Relaxed surfaces of ThAc3Bi4 (Pm-3m)

Miller indices refer to the conventional cell with roughly a = 6.8 Å. A slab's termination, or an adsorbate's site, needn't be the most stable one. Unless it was free, the lattice is the bulk crystal's, which may come from another functional.

A (100) slab (6 Ac, 8 Bi and 2 Th atoms), relaxed in r2SCAN with the first 8 atoms held:
16
Lattice="6.7785 0 0 0 6.7785 0 0 0 25.9677" pbc="T T F"
Bi 0 0 11.289
Ac 3.389 0 11.289
Ac 0 3.389 11.289
Bi 3.389 3.389 11.289
Th 0 0 14.678
Bi 3.389 0 14.678
Bi 0 3.389 14.678
Ac 3.389 3.389 14.678
Bi 3.389 0 7.772
Bi 0 3.389 7.772
Ac 3.389 3.389 7.988
Th 0 0 8.155
Bi 0 0 17.956
Ac 3.389 0 17.983
Ac 0 3.389 17.983
Bi 3.389 3.389 18.27

A (310) slab (15 Ac, 20 Bi and 5 Th atoms), relaxed in r2SCAN with the first 12 atoms held:
40
Lattice="6.7785 0 0 0 21.4354 0 0 0 26.5177" pbc="T T F"
Bi 0 9.646 12.187
Ac 3.389 9.646 12.187
Bi 0 20.364 12.187
Ac 3.389 20.364 12.187
Ac 0 6.431 13.259
Bi 3.389 6.431 13.259
Th 0 17.148 13.259
Bi 3.389 17.148 13.259
Bi 0 3.215 14.331
Ac 3.389 3.215 14.331
Bi 0 13.933 14.331
Ac 3.389 13.933 14.331
Bi 0 1.168 7.991
Ac 3.389 0.922 8.07
Bi 3.389 19.197 8.797
Bi 3.389 8.52 8.886
Ac 0 19.353 9.04
Th 0 8.215 9.405
Bi 0 5.173 9.938
Bi 0 16.144 10.14
Ac 3.389 16.079 10.124
Ac 3.389 5.427 10.167
Bi 3.389 12.867 10.982
Th 0 2.117 11.109
Bi 3.389 2.149 11.106
Ac 0 12.93 11.175
Th 0 10.567 15.166
Bi 3.389 10.773 15.489
Bi 3.389 21.395 15.533
Ac 0 0.018 15.553
Ac 3.389 7.58 16.34
Ac 3.389 18.073 16.429
Bi 0 18.156 16.381
Bi 0 7.644 16.609
Th 0 4.398 17.236
Ac 0 15.057 17.428
Bi 3.389 4.506 17.599
Bi 3.389 14.989 17.697
Ac 3.389 1.428 18.505
Bi 0 1.55 18.705
